Relaxed surfaces of TmCu2Ge2 (I4/mmm)

Miller indices refer to the conventional cell with roughly a = 4.0 Å, c = 10.3 Å. A slab's termination, or an adsorbate's site, needn't be the most stable one. Unless it was free, the lattice is the bulk crystal's, which may come from another functional.

A (103) slab (8 Cu, 8 Ge and 4 Tm atoms), relaxed in RPBE:
20
Lattice="4.0577 0 0 -2.0288 8.0367 0 0 0 24.5742" pbc="T T F"
Cu 2.028 1.857 8.032
Ge -0.001 7.375 8.067
Ge -0.001 3.093 8.225
Tm 2.028 5.285 8.631
Cu 0 0.511 8.719
Cu 0.001 6.609 10.525
Ge 0 4.128 10.569
Tm 2.029 1.892 10.941
Ge 2.03 7.706 11.182
Cu 2.029 5.201 11.632
Cu 0 3.544 12.942
Ge -0.001 1.039 13.392
Tm 0 6.853 13.633
Cu 2.028 2.136 14.049
Ge 2.029 4.617 14.005
Cu 0 0.197 15.855
Tm 0.001 3.46 15.943
Ge 2.03 5.652 16.349
Ge 2.029 1.37 16.507
Cu 0 6.888 16.543

A (103) slab with H2O added as an adsorbate (16 Cu, 16 Ge, 2 H, 1 O and 8 Tm atoms), relaxed in RPBE with the first 20 atoms held:
43
Lattice="8.1154 0 0 -2.0288 8.0367 0 0 0 24.5742" pbc="T T F"
Cu 2.028 1.857 6.782
Cu 6.086 1.857 6.782
Ge -0.001 7.375 6.817
Ge 4.057 7.375 6.817
Ge -0.001 3.093 6.975
Ge 4.057 3.093 6.975
Tm 2.028 5.285 7.381
Tm 6.086 5.285 7.381
Cu 0 0.511 7.469
Cu 4.057 0.511 7.469
Ge 0 4.128 9.319
Ge 4.058 4.128 9.319
Cu 0.001 6.609 9.275
Cu 4.059 6.609 9.275
Tm 2.029 1.892 9.691
Tm 6.086 1.892 9.691
Ge 2.03 7.706 9.932
Ge 6.088 7.706 9.932
Cu 2.029 5.201 10.382
Cu 6.086 5.201 10.382
Cu 0.008 3.553 11.7
Cu 4.068 3.554 11.693
Ge 0.01 1.061 12.101
Ge 4.066 1.065 12.101
Tm 0.002 6.864 12.374
Tm 4.065 6.86 12.38
Cu 2.034 2.138 12.812
Ge 2.029 4.618 12.754
Ge 6.104 4.598 12.755
Cu 6.102 2.115 12.852
Cu 4.052 0.233 14.53
Cu -0.014 0.27 14.566
Tm 4.054 3.497 14.678
Tm 0.01 3.499 14.832
Ge 6.068 5.73 15.038
Ge 2.033 5.712 15.063
Ge 2.044 1.392 15.259
Ge 6.052 1.394 15.299
Cu -0.008 6.943 15.267
Cu 4.05 6.951 15.292
O -0.162 3.615 17.292
H 7.366 2.861 17.503
H -0.701 4.409 17.468

A (103) slab with NH3 added as an adsorbate (16 Cu, 16 Ge, 3 H, 1 N and 8 Tm atoms), relaxed in RPBE with the first 20 atoms held:
44
Lattice="8.1154 0 0 -2.0288 8.0367 0 0 0 24.5742" pbc="T T F"
Cu 2.028 1.857 6.782
Cu 6.086 1.857 6.782
Ge -0.001 7.375 6.817
Ge 4.057 7.375 6.817
Ge -0.001 3.093 6.975
Ge 4.057 3.093 6.975
Tm 2.028 5.285 7.381
Tm 6.086 5.285 7.381
Cu 0 0.511 7.469
Cu 4.057 0.511 7.469
Ge 0 4.128 9.319
Ge 4.058 4.128 9.319
Cu 0.001 6.609 9.275
Cu 4.059 6.609 9.275
Tm 2.029 1.892 9.691
Tm 6.086 1.892 9.691
Ge 2.03 7.706 9.932
Ge 6.088 7.706 9.932
Cu 2.029 5.201 10.382
Cu 6.086 5.201 10.382
Cu 0.006 3.554 11.701
Cu 4.064 3.558 11.693
Ge 0.008 1.064 12.094
Ge 4.065 1.071 12.091
Tm 0.002 6.864 12.375
Tm 4.064 6.862 12.378
Cu 2.031 2.125 12.836
Cu 6.1 2.117 12.848
Ge 2.026 4.608 12.754
Ge 6.103 4.602 12.752
Cu 4.059 0.256 14.519
Cu -0.002 0.292 14.562
Tm 4.062 3.511 14.675
Tm 0.003 3.512 14.863
Ge 2.042 5.74 15.041
Ge 6.075 5.744 15.03
Ge 2.055 1.41 15.287
Ge 6.06 1.413 15.302
Cu -0.001 6.964 15.267
Cu 4.061 6.974 15.289
N 0.004 3.621 17.366
H -0.807 4.135 17.717
H 0.842 4.086 17.721
H -0.025 2.682 17.768

A (103) slab with NH3 added as an adsorbate (16 Cu, 16 Ge, 3 H, 1 N and 8 Tm atoms), relaxed in RPBE with the first 20 atoms held:
44
Lattice="8.1154 0 0 -2.0288 8.0367 0 0 0 24.5742" pbc="T T F"
Cu 2.028 1.857 6.782
Cu 6.086 1.857 6.782
Ge -0.001 7.375 6.817
Ge 4.057 7.375 6.817
Ge -0.001 3.093 6.975
Ge 4.057 3.093 6.975
Tm 2.028 5.285 7.381
Tm 6.086 5.285 7.381
Cu 0 0.511 7.469
Cu 4.057 0.511 7.469
Ge 0 4.128 9.319
Ge 4.058 4.128 9.319
Cu 0.001 6.609 9.275
Cu 4.059 6.609 9.275
Tm 2.029 1.892 9.691
Tm 6.086 1.892 9.691
Ge 2.03 7.706 9.932
Ge 6.088 7.706 9.932
Cu 2.029 5.201 10.382
Cu 6.086 5.201 10.382
Cu 0.003 3.539 11.685
Cu 4.065 3.54 11.687
Ge 0.009 1.037 12.133
Ge 4.062 1.038 12.134
Tm 4.061 6.857 12.376
Tm 0.003 6.876 12.537
Ge 2.034 4.621 12.743
Ge 6.093 4.609 12.739
Cu 6.093 2.124 12.82
Cu 2.036 2.151 12.772
Cu 0.001 0.207 14.599
Cu 4.055 0.202 14.6
Tm 0.003 3.457 14.667
Tm 4.062 3.478 14.676
Ge 6.106 5.686 15.043
Ge 2.011 5.686 15.051
Ge 2.033 1.406 15.203
Ge 6.083 1.381 15.286
Cu 4.059 6.896 15.292
Cu 0 6.932 15.576
N -0.011 7.033 17.772
H 0.824 7.521 18.102
H -0.823 7.57 18.086
H -0.043 6.124 18.238
